Relaxed crystal structures

KNa2P (Pmmn), relaxed in LAK:
{"group": "Pmmn", "origin": 2, "cell": {"a": 4.885, "b": 6.387, "c": 7.011}, "sites": [["K", "2a", 0.25, 0.25, 0.0598], ["Na", "4e", 0.25, 0.0242, 0.6148], ["P", "2b", 0.25, 0.75, 0.2853]]}

Na2LiP (P63/mmc), relaxed in LAK:
{"group": "P6_3/mmc", "cell": {"a": 4.522, "c": 8.828}, "sites": [["Li", "2b", 0, 0, 0.25], ["Na", "4f", "1/3", "2/3", 0.5862], ["P", "2c", "1/3", "2/3", 0.25]]}

K2LiP (P63/mmc), relaxed in LAK:
{"group": "P6_3/mmc", "cell": {"a": 4.841, "c": 10.654}, "sites": [["Li", "2b", 0, 0, 0.25], ["K", "4f", "1/3", "2/3", 0.5898], ["P", "2c", "1/3", "2/3", 0.25]]}

KNaLiP (P21/m), relaxed in LAK:
{"group": "P2_1/m", "cell": {"a": 6.561, "b": 4.576, "c": 6.412, "beta": 92.48}, "sites": [["K", "2e", 0.2228, 0.25, 0.0785], ["Li", "2e", 0.0587, 0.25, 0.5813], ["Na", "2e", 0.4845, 0.25, 0.6413], ["P", "2e", 0.7699, 0.25, 0.312]]}

K4MgP2 (R-3m), relaxed in r2SCAN:
{"group": "R-3m", "cell": {"a": 5.719, "c": 27.032}, "sites": [["Mg", "3a", 0, 0, 0], ["P", "6c", 0, 0, 0.088], ["K", "6c", 0, 0, 0.2084], ["K", "6c", 0, 0, 0.3993]]}

Cs2LiP (Cmcm), relaxed in r2SCAN:
{"group": "Cmcm", "cell": {"a": 11.118, "b": 7.941, "c": 6.417}, "sites": [["Cs", "8g", 0.1668, 0.358, 0.25], ["Li", "4a", 0, 0, 0], ["P", "4c", 0, 0.7751, 0.25]]}

Rb2LiP (Cmcm), relaxed in LAK:
{"group": "Cmcm", "cell": {"a": 10.354, "b": 8.035, "c": 6.033}, "sites": [["Rb", "8g", 0.1661, 0.3662, 0.25], ["Li", "4a", 0, 0, 0], ["P", "4c", 0, 0.769, 0.25]]}

CsKP3 (Fmmm), relaxed in LAK:
{"group": "Fmmm", "cell": {"a": 8.558, "b": 15.879, "c": 9.647}, "sites": [["K", "8i", 0, 0, 0.2708], ["Cs", "8f", 0.25, 0.25, 0.25], ["P", "8h", 0, 0.1345, 0], ["P", "16o", 0.2185, 0.0677, 0]]}

CsKP3 (Fmmm), relaxed in LAK:
{"group": "Fmmm", "cell": {"a": 9.797, "b": 13.178, "c": 9.768}, "sites": [["Cs", "8i", 0, 0, 0.2992], ["K", "8f", 0.25, 0.25, 0.25], ["P", "8h", 0, 0.1658, 0], ["P", "16o", 0.1884, 0.0815, 0]]}
